Relaxed structures: Cmcm TaB(010) on Fm-3m Au(111)

11 cells of TaB(010) on 16 of Au(111), with [30-1] along [3-41]; the film is strained by +2.4% and +0.8% in the plane and −0.6% along its normal. The learned potential PET-MAD placed the film on the substrate, for up to three pairs of terminations. DFT then relaxed up to 6 Å on each side of the interface, with the rest of the substrate held and the rest of the film rigid, and the same atoms of each slab alone.

The interface (80 Au, 66 B and 66 Ta atoms), relaxed in r2SCAN+rVV10:
212
Lattice="-2.9074 10.0714 0 -11.6294 0 0 0 0 38.4" pbc="T T F"
Au -11.628 1.676 7.683
Au -8.721 1.676 7.683
Au -5.813 1.676 7.683
Au -2.906 1.676 7.683
Au -10.174 4.194 7.683
Au -7.267 4.194 7.683
Au -4.359 4.194 7.683
Au -1.452 4.194 7.683
Au -11.628 6.712 7.683
Au -8.721 6.712 7.683
Au -5.813 6.712 7.683
Au -2.906 6.712 7.683
Au -13.082 9.229 7.683
Au -10.174 9.229 7.683
Au -7.267 9.229 7.683
Au -4.359 9.229 7.683
Au -10.176 2.514 10.111
Au -7.268 2.514 10.111
Au -4.361 2.514 10.111
Au -1.454 2.514 10.111
Au -11.629 5.032 10.111
Au -8.722 5.032 10.111
Au -5.814 5.032 10.111
Au -2.907 5.032 10.111
Au -13.083 7.55 10.111
Au -10.176 7.55 10.111
Au -7.268 7.55 10.111
Au -4.361 7.55 10.111
Au -11.629 10.067 10.111
Au -8.722 10.067 10.111
Au -5.814 10.067 10.111
Au -2.907 10.067 10.111
Au -10.176 0.839 12.482
Au -7.268 0.839 12.482
Au -4.361 0.839 12.482
Au -1.454 0.839 12.482
Au -11.629 3.357 12.482
Au -8.722 3.357 12.482
Au -5.815 3.357 12.482
Au -2.907 3.357 12.482
Au -13.083 5.875 12.482
Au -10.176 5.875 12.482
Au -7.268 5.875 12.482
Au -4.361 5.875 12.482
Au -11.629 8.393 12.482
Au -8.722 8.393 12.482
Au -5.815 8.393 12.482
Au -2.907 8.393 12.482
Au -2.844 1.642 14.834
Au -8.759 1.697 14.791
Au -5.831 1.656 14.822
Au -10.233 4.217 14.81
Au -7.329 4.175 14.808
Au -4.305 4.168 14.826
Au -8.739 6.713 14.827
Au -5.764 6.679 14.787
Au -10.169 9.248 14.8
Au -7.241 9.201 14.802
Au -11.662 6.745 14.851
Au -2.859 6.653 14.943
Au -4.284 9.185 14.864
Au -13.097 9.256 14.938
Au -11.65 1.654 15
Au -1.463 4.142 14.965
Au -4.348 2.426 17.121
Au -5.874 4.893 17.088
Au -8.615 0.181 17.181
Au -10.117 2.647 17.207
Au -11.669 5.086 17.236
Au -7.154 7.397 17.176
Au -10.203 7.756 17.232
Au -5.731 10.016 17.162
Au -7.224 2.538 17.278
Au -8.835 5.208 17.299
Au -4.374 7.515 17.294
Au -8.527 9.956 17.268
Au -13.018 7.562 17.391
Au -3.13 5.041 17.847
Au -14.382 10.012 17.835
Au -1.489 2.49 17.9
Ta -6.448 1.109 19.564
Ta -8.328 3.751 19.561
Ta -5.622 5.743 19.616
Ta -10.18 6.455 19.583
Ta -7.471 8.515 19.585
Ta -11.977 9.261 19.625
Ta -1.972 0.164 19.688
Ta -10.876 2.028 19.691
Ta -3.797 2.913 19.685
Ta -12.708 4.771 19.699
Ta -2.983 7.504 19.659
B -6.041 3.39 20.437
B -7.882 6.126 20.433
B -9.731 8.863 20.443
B -4.199 0.652 20.47
B -8.667 1.525 20.463
B -1.539 2.459 20.501
B -10.508 4.266 20.494
B -3.4 5.216 20.488
B -12.354 7.018 20.486
B -5.26 7.976 20.465
B -14.215 9.777 20.491
B -9.978 0.61 21.415
B -2.866 1.548 21.45
B -7.352 2.461 21.401
B -4.73 4.312 21.406
B -9.186 5.19 21.403
B -2.064 6.123 21.439
B -6.581 7.065 21.399
B -11.031 7.929 21.404
B -3.919 8.869 21.436
B -8.425 9.803 21.407
B -11.839 3.371 21.457
Ta -6.959 4.759 22.147
Ta -8.807 7.493 22.142
Ta -7.747 0.16 22.163
Ta -0.604 1.079 22.169
Ta -5.117 2.018 22.171
Ta -9.588 2.905 22.188
Ta -2.472 3.844 22.169
Ta -11.438 5.656 22.193
Ta -4.32 6.587 22.168
Ta -13.291 8.405 22.172
Ta -6.173 9.338 22.183
Ta -9.992 0.626 24.002
Ta -2.863 1.546 24.002
Ta -7.352 2.461 23.998
Ta -11.844 3.373 24.006
Ta -4.715 4.293 23.997
Ta -9.198 5.209 23.999
Ta -2.067 6.122 24.005
Ta -6.563 7.036 23.994
Ta -11.049 7.955 23.999
Ta -3.919 8.868 24.003
Ta -8.413 9.783 23.996
B -7.749 0.17 24.712
B -0.613 1.086 24.712
B -5.106 2.002 24.712
B -9.6 2.917 24.712
B -2.463 3.833 24.712
B -6.957 4.748 24.712
B -11.45 5.664 24.712
B -4.313 6.579 24.712
B -8.807 7.495 24.712
B -13.3 8.411 24.712
B -6.164 9.326 24.712
B -1.934 0.172 25.771
B -6.427 1.087 25.771
B -10.921 2.003 25.771
B -3.784 2.918 25.771
B -8.277 3.834 25.771
B -12.771 4.75 25.771
B -5.634 5.665 25.771
B -10.128 6.581 25.771
B -2.991 7.496 25.771
B -7.484 8.412 25.771
B -11.978 9.327 25.771
Ta -4.18 0.629 26.479
Ta -8.674 1.545 26.479
Ta -1.537 2.46 26.479
Ta -6.03 3.376 26.479
Ta -10.524 4.291 26.479
Ta -3.388 5.207 26.479
Ta -7.881 6.122 26.479
Ta -12.374 7.038 26.479
Ta -5.238 7.954 26.479
Ta -9.731 8.869 26.479
Ta -14.224 9.785 26.479
Ta -1.934 0.168 28.283
Ta -6.427 1.083 28.283
Ta -10.921 1.999 28.283
Ta -3.784 2.914 28.283
Ta -8.277 3.83 28.283
Ta -12.771 4.746 28.283
Ta -5.634 5.661 28.283
Ta -10.128 6.577 28.283
Ta -2.991 7.492 28.283
Ta -7.484 8.408 28.283
Ta -11.978 9.324 28.283
B -4.181 0.627 29.018
B -8.674 1.543 29.018
B -1.538 2.458 29.018
B -6.031 3.374 29.018
B -10.524 4.289 29.018
B -3.388 5.205 29.018
B -7.881 6.12 29.018
B -12.374 7.036 29.018
B -5.238 7.952 29.018
B -9.731 8.867 29.018
B -14.225 9.783 29.018
B -9.996 0.625 30.03
B -2.86 1.54 30.03
B -7.353 2.456 30.03
B -11.846 3.372 30.03
B -4.71 4.287 30.03
B -9.203 5.203 30.03
B -2.067 6.118 30.03
B -6.56 7.034 30.03
B -11.053 7.95 30.03
B -3.917 8.865 30.03
B -8.41 9.781 30.03
Ta -7.751 0.168 30.732
Ta -0.615 1.084 30.732
Ta -5.108 2 30.732
Ta -9.601 2.915 30.732
Ta -2.465 3.831 30.732
Ta -6.958 4.746 30.732
Ta -11.451 5.662 30.732
Ta -4.315 6.577 30.732
Ta -8.808 7.493 30.732
Ta -13.301 8.409 30.732
Ta -6.165 9.324 30.732

The strained slab of Cmcm TaB(010) alone (66 B and 66 Ta atoms), relaxed in r2SCAN+rVV10:
132
Lattice="-2.9074 10.0714 0 -11.6294 0 0 0 0 24" pbc="T T F"
Ta -1.957 0.157 6.479
Ta -6.451 1.072 6.479
Ta -10.944 1.988 6.479
Ta -3.807 2.905 6.479
Ta -8.302 3.821 6.479
Ta -12.794 4.734 6.479
Ta -5.657 5.652 6.479
Ta -10.15 6.565 6.479
Ta -3.015 7.483 6.479
Ta -7.508 8.398 6.479
Ta -12.002 9.314 6.479
B -4.204 0.615 7.161
B -8.697 1.531 7.163
B -1.561 2.446 7.163
B -6.054 3.362 7.161
B -10.547 4.277 7.163
B -3.411 5.193 7.162
B -7.904 6.109 7.163
B -12.398 7.024 7.161
B -5.261 7.94 7.164
B -9.754 8.855 7.162
B -14.248 9.771 7.163
B -10.019 0.616 8.193
B -2.882 1.531 8.191
B -7.376 2.447 8.191
B -11.868 3.362 8.192
B -4.732 4.278 8.192
B -9.226 5.193 8.193
B -2.089 6.109 8.191
B -6.582 7.025 8.192
B -11.076 7.94 8.191
B -3.939 8.856 8.193
B -8.432 9.771 8.192
Ta -7.772 0.158 8.921
Ta -0.636 1.073 8.922
Ta -5.129 1.989 8.921
Ta -9.622 2.904 8.922
Ta -2.486 3.82 8.922
Ta -6.979 4.736 8.922
Ta -11.472 5.651 8.921
Ta -4.336 6.567 8.922
Ta -8.829 7.482 8.922
Ta -13.322 8.398 8.922
Ta -6.186 9.313 8.922
Ta -10.018 0.615 10.761
Ta -2.882 1.531 10.761
Ta -7.375 2.446 10.761
Ta -11.868 3.362 10.761
Ta -4.732 4.278 10.761
Ta -9.225 5.193 10.761
Ta -2.089 6.109 10.761
Ta -6.582 7.024 10.761
Ta -11.075 7.94 10.761
Ta -3.939 8.856 10.761
Ta -8.432 9.771 10.761
B -7.772 0.157 11.473
B -0.636 1.073 11.473
B -5.129 1.988 11.473
B -9.622 2.904 11.473
B -2.486 3.82 11.473
B -6.979 4.735 11.473
B -11.472 5.651 11.473
B -4.336 6.566 11.473
B -8.829 7.482 11.473
B -13.322 8.397 11.473
B -6.186 9.313 11.473
B -1.957 0.158 12.532
B -6.45 1.074 12.532
B -10.943 1.99 12.532
B -3.807 2.905 12.532
B -8.3 3.821 12.532
B -12.793 4.736 12.532
B -5.657 5.652 12.532
B -10.15 6.567 12.532
B -3.014 7.483 12.532
B -7.507 8.399 12.532
B -12 9.314 12.532
Ta -4.203 0.616 13.24
Ta -8.696 1.532 13.24
Ta -1.56 2.447 13.24
Ta -6.053 3.363 13.24
Ta -10.546 4.278 13.24
Ta -3.41 5.194 13.24
Ta -7.903 6.109 13.24
Ta -12.396 7.025 13.24
Ta -5.26 7.941 13.24
Ta -9.753 8.856 13.24
Ta -14.246 9.772 13.24
Ta -1.957 0.155 15.044
Ta -6.45 1.07 15.044
Ta -10.943 1.986 15.044
Ta -3.807 2.901 15.044
Ta -8.3 3.817 15.044
Ta -12.793 4.732 15.044
Ta -5.657 5.648 15.044
Ta -10.15 6.564 15.044
Ta -3.014 7.479 15.044
Ta -7.507 8.395 15.044
Ta -12 9.31 15.044
B -4.203 0.614 15.779
B -8.697 1.529 15.779
B -1.56 2.445 15.779
B -6.053 3.361 15.779
B -10.547 4.276 15.779
B -3.411 5.192 15.779
B -7.904 6.107 15.779
B -12.397 7.023 15.779
B -5.261 7.938 15.779
B -9.754 8.854 15.779
B -14.247 9.77 15.779
B -10.019 0.612 16.791
B -2.882 1.527 16.791
B -7.376 2.443 16.791
B -11.869 3.358 16.791
B -4.733 4.274 16.791
B -9.226 5.19 16.791
B -2.09 6.105 16.791
B -6.583 7.021 16.791
B -11.076 7.936 16.791
B -3.94 8.852 16.791
B -8.433 9.768 16.791
Ta -7.773 0.155 17.493
Ta -0.637 1.071 17.493
Ta -5.13 1.986 17.493
Ta -9.623 2.902 17.493
Ta -2.487 3.817 17.493
Ta -6.98 4.733 17.493
Ta -11.474 5.649 17.493
Ta -4.337 6.564 17.493
Ta -8.831 7.48 17.493
Ta -13.324 8.395 17.493
Ta -6.188 9.311 17.493

The interface (80 Au, 66 B and 66 Ta atoms), relaxed in r2SCAN+rVV10:
212
Lattice="-2.9074 10.0714 0 -11.6294 0 0 0 0 36" pbc="T T F"
Au -11.628 1.676 6.562
Au -8.721 1.676 6.562
Au -5.813 1.676 6.562
Au -2.906 1.676 6.562
Au -10.174 4.194 6.562
Au -7.267 4.194 6.562
Au -4.359 4.194 6.562
Au -1.452 4.194 6.562
Au -11.628 6.712 6.562
Au -8.721 6.712 6.562
Au -5.813 6.712 6.562
Au -2.906 6.712 6.562
Au -13.082 9.229 6.562
Au -10.174 9.229 6.562
Au -7.267 9.229 6.562
Au -4.359 9.229 6.562
Au -10.176 2.514 8.99
Au -7.268 2.514 8.99
Au -4.361 2.514 8.99
Au -1.454 2.514 8.99
Au -11.629 5.032 8.99
Au -8.722 5.032 8.99
Au -5.814 5.032 8.99
Au -2.907 5.032 8.99
Au -13.083 7.55 8.99
Au -10.176 7.55 8.99
Au -7.268 7.55 8.99
Au -4.361 7.55 8.99
Au -11.629 10.067 8.99
Au -8.722 10.067 8.99
Au -5.814 10.067 8.99
Au -2.907 10.067 8.99
Au -10.176 0.839 11.361
Au -7.268 0.839 11.361
Au -4.361 0.839 11.361
Au -1.454 0.839 11.361
Au -11.629 3.357 11.361
Au -8.722 3.357 11.361
Au -5.815 3.357 11.361
Au -2.907 3.357 11.361
Au -13.083 5.875 11.361
Au -10.176 5.875 11.361
Au -7.268 5.875 11.361
Au -4.361 5.875 11.361
Au -11.629 8.393 11.361
Au -8.722 8.393 11.361
Au -5.815 8.393 11.361
Au -2.907 8.393 11.361
Au -8.663 1.574 13.668
Au -2.92 1.754 13.739
Au -10.146 4.122 13.704
Au -4.376 4.227 13.72
Au -1.462 4.242 13.74
Au -8.703 6.653 13.744
Au -5.818 6.731 13.732
Au -2.923 6.79 13.698
Au -10.13 9.134 13.7
Au -13.118 9.205 13.742
Au -4.381 9.335 13.707
Au -11.656 1.686 13.757
Au -5.783 1.659 13.766
Au -7.247 4.152 13.753
Au -11.639 6.665 13.755
Au -7.242 9.242 13.761
Au -10.003 2.127 16.012
Au -3.075 5.27 16.028
Au -4.421 7.818 16.027
Au -11.574 9.647 16.029
Au -7.237 2.316 16.129
Au -1.593 2.729 16.139
Au -8.657 4.769 16.119
Au -5.868 5.183 16.146
Au -10.153 7.185 16.13
Au -7.289 7.615 16.133
Au -8.709 9.995 16.129
Au -0.005 0.012 16.233
Au -2.888 0.267 16.167
Au -4.409 2.725 16.188
Au -11.42 4.658 16.152
Au -13.001 7.306 16.244
B -10.472 0.956 18.037
B -3.397 1.736 18.038
B -2.546 6.34 18.046
B -11.492 8.283 18.004
B -4.431 9.068 18.017
B -12.325 3.653 18.061
B -5.226 4.516 18.147
B -9.632 5.525 18.055
B -7.806 2.735 18.191
B -7.052 7.293 18.244
B -8.889 10.044 18.259
Ta -8.206 0.488 18.619
Ta -1.105 1.338 18.571
Ta -10.069 3.231 18.586
Ta -2.949 4.053 18.567
Ta -11.922 5.953 18.59
Ta -4.813 6.783 18.596
Ta -13.784 8.68 18.591
Ta -6.691 9.532 18.65
Ta -5.62 2.225 18.662
Ta -7.42 5.019 18.657
Ta -9.246 7.802 18.658
Ta -10.48 0.894 20.408
Ta -3.342 1.791 20.424
Ta -12.328 3.639 20.414
Ta -9.686 5.486 20.433
Ta -2.547 6.383 20.41
Ta -11.536 8.226 20.41
Ta -4.4 9.124 20.406
Ta -7.841 2.735 20.488
Ta -5.186 4.536 20.465
Ta -7.038 7.291 20.514
Ta -8.898 10.049 20.525
B -8.246 0.435 21.111
B -1.094 1.346 21.084
B -5.584 2.265 21.125
B -10.091 3.186 21.097
B -2.938 4.089 21.091
B -7.439 5.01 21.124
B -11.935 5.931 21.091
B -4.783 6.837 21.103
B -9.298 7.756 21.124
B -13.783 8.674 21.086
B -6.635 9.588 21.12
B -2.413 0.427 22.217
B -11.404 2.266 22.211
B -4.259 3.169 22.234
B -8.768 4.107 22.242
B -1.624 5.01 22.211
B -10.615 6.85 22.223
B -3.473 7.755 22.211
B -12.463 9.593 22.213
B -6.916 1.356 22.264
B -6.109 5.916 22.255
B -7.965 8.671 22.27
Ta -4.656 0.891 22.949
Ta -9.167 1.811 22.938
Ta -2.016 2.717 22.926
Ta -11.013 4.559 22.928
Ta -3.862 5.463 22.934
Ta -12.86 7.303 22.922
Ta -5.71 8.212 22.944
Ta -10.223 9.132 22.948
Ta -3.077 10.045 22.921
Ta -6.512 3.638 22.95
Ta -8.368 6.383 22.951
Ta -2.417 0.433 24.735
Ta -6.91 1.349 24.735
Ta -11.403 2.265 24.735
Ta -4.267 3.18 24.735
Ta -8.76 4.096 24.735
Ta -1.624 5.011 24.735
Ta -6.117 5.927 24.735
Ta -10.611 6.843 24.735
Ta -3.474 7.758 24.735
Ta -7.968 8.674 24.735
Ta -12.461 9.589 24.735
B -4.663 0.89 25.434
B -9.156 1.806 25.434
B -2.02 2.721 25.434
B -6.513 3.637 25.434
B -11.007 4.553 25.434
B -3.87 5.468 25.434
B -8.364 6.384 25.434
B -12.857 7.299 25.434
B -5.721 8.215 25.434
B -10.214 9.13 25.434
B -3.078 10.046 25.434
B -10.477 0.891 26.536
B -3.341 1.806 26.536
B -7.834 2.722 26.536
B -12.328 3.637 26.536
B -5.191 4.553 26.536
B -9.684 5.469 26.536
B -2.548 6.384 26.536
B -7.041 7.3 26.536
B -11.535 8.215 26.536
B -4.398 9.131 26.536
B -8.892 10.046 26.536
Ta -8.23 0.431 27.19
Ta -1.093 1.347 27.19
Ta -5.587 2.262 27.19
Ta -10.08 3.178 27.19
Ta -2.944 4.093 27.19
Ta -7.437 5.009 27.19
Ta -11.93 5.925 27.19
Ta -4.794 6.84 27.19
Ta -9.287 7.756 27.19
Ta -13.78 8.671 27.19
Ta -6.644 9.587 27.19
Ta -10.476 0.891 29.095
Ta -3.34 1.807 29.095
Ta -7.833 2.722 29.095
Ta -12.326 3.638 29.095
Ta -5.19 4.553 29.095
Ta -9.683 5.469 29.095
Ta -2.547 6.384 29.095
Ta -7.04 7.3 29.095
Ta -11.533 8.216 29.095
Ta -4.397 9.131 29.095
Ta -8.89 10.047 29.095
B -8.23 0.433 29.458
B -1.094 1.348 29.458
B -5.587 2.264 29.458
B -10.08 3.179 29.458
B -2.944 4.095 29.458
B -7.437 5.011 29.458
B -11.93 5.926 29.458
B -4.794 6.842 29.458
B -9.287 7.757 29.458
B -13.78 8.673 29.458
B -6.644 9.588 29.458

The strained slab of Cmcm TaB(010) alone (66 B and 66 Ta atoms), relaxed in r2SCAN+rVV10:
132
Lattice="-2.9074 10.0714 0 -11.6294 0 0 0 0 25.6" pbc="T T F"
B -10.474 0.899 7.1
B -3.338 1.815 7.1
B -7.831 2.73 7.1
B -12.325 3.646 7.1
B -5.188 4.562 7.1
B -9.681 5.477 7.1
B -2.545 6.393 7.1
B -7.038 7.308 7.1
B -11.532 8.224 7.1
B -4.395 9.139 7.1
B -8.889 10.055 7.1
Ta -8.228 0.442 7.523
Ta -1.092 1.357 7.523
Ta -5.585 2.273 7.523
Ta -10.078 3.188 7.523
Ta -2.942 4.104 7.523
Ta -7.435 5.019 7.523
Ta -11.928 5.935 7.523
Ta -4.792 6.851 7.523
Ta -9.285 7.766 7.523
Ta -13.778 8.682 7.523
Ta -6.642 9.597 7.523
Ta -10.475 0.899 9.43
Ta -3.338 1.815 9.43
Ta -7.831 2.731 9.43
Ta -12.325 3.646 9.43
Ta -5.188 4.562 9.43
Ta -9.682 5.477 9.43
Ta -2.545 6.393 9.43
Ta -7.038 7.309 9.43
Ta -11.532 8.224 9.43
Ta -4.396 9.14 9.43
Ta -8.889 10.055 9.43
B -8.228 0.442 10.059
B -1.092 1.357 10.059
B -5.585 2.273 10.059
B -10.078 3.188 10.059
B -2.942 4.104 10.059
B -7.435 5.02 10.059
B -11.928 5.935 10.059
B -4.792 6.851 10.059
B -9.285 7.766 10.059
B -13.778 8.682 10.059
B -6.642 9.598 10.059
B -2.413 0.442 11.198
B -6.906 1.357 11.198
B -11.4 2.273 11.198
B -4.263 3.188 11.198
B -8.757 4.104 11.198
B -1.62 5.02 11.198
B -6.114 5.935 11.198
B -10.607 6.851 11.198
B -3.47 7.766 11.198
B -7.964 8.682 11.198
B -12.457 9.598 11.198
Ta -4.66 0.899 11.902
Ta -9.153 1.815 11.902
Ta -2.017 2.731 11.902
Ta -6.51 3.646 11.902
Ta -11.003 4.562 11.902
Ta -3.867 5.477 11.902
Ta -8.36 6.393 11.902
Ta -12.853 7.308 11.902
Ta -5.717 8.224 11.902
Ta -10.21 9.14 11.902
Ta -3.074 10.055 11.902
Ta -2.413 0.442 13.703
Ta -6.907 1.358 13.703
Ta -11.4 2.273 13.703
Ta -4.264 3.189 13.703
Ta -8.757 4.104 13.703
Ta -1.621 5.02 13.703
Ta -6.114 5.936 13.703
Ta -10.607 6.851 13.703
Ta -3.471 7.767 13.703
Ta -7.964 8.682 13.703
Ta -12.457 9.598 13.703
B -4.66 0.899 14.402
B -9.153 1.815 14.402
B -2.017 2.73 14.402
B -6.51 3.646 14.402
B -11.003 4.561 14.402
B -3.867 5.477 14.402
B -8.36 6.392 14.402
B -12.853 7.308 14.402
B -5.717 8.224 14.402
B -10.21 9.139 14.402
B -3.074 10.055 14.402
B -10.474 0.899 15.504
B -3.337 1.815 15.504
B -7.831 2.73 15.504
B -12.324 3.646 15.504
B -5.188 4.562 15.504
B -9.681 5.477 15.504
B -2.545 6.393 15.504
B -7.038 7.308 15.504
B -11.531 8.224 15.504
B -4.395 9.139 15.504
B -8.888 10.055 15.504
Ta -8.226 0.44 16.157
Ta -1.09 1.355 16.157
Ta -5.583 2.271 16.157
Ta -10.076 3.187 16.157
Ta -2.94 4.102 16.157
Ta -7.433 5.018 16.157
Ta -11.926 5.933 16.157
Ta -4.79 6.849 16.157
Ta -9.283 7.764 16.157
Ta -13.776 8.68 16.157
Ta -6.64 9.596 16.157
Ta -10.472 0.9 18.062
Ta -3.336 1.815 18.062
Ta -7.829 2.731 18.062
Ta -12.322 3.646 18.062
Ta -5.186 4.562 18.062
Ta -9.679 5.478 18.062
Ta -2.543 6.393 18.062
Ta -7.036 7.309 18.062
Ta -11.53 8.224 18.062
Ta -4.393 9.14 18.062
Ta -8.886 10.055 18.062
B -8.226 0.441 18.426
B -1.09 1.357 18.426
B -5.583 2.273 18.426
B -10.076 3.188 18.426
B -2.94 4.104 18.426
B -7.433 5.019 18.426
B -11.927 5.935 18.426
B -4.79 6.851 18.426
B -9.283 7.766 18.426
B -13.777 8.682 18.426
B -6.64 9.597 18.426
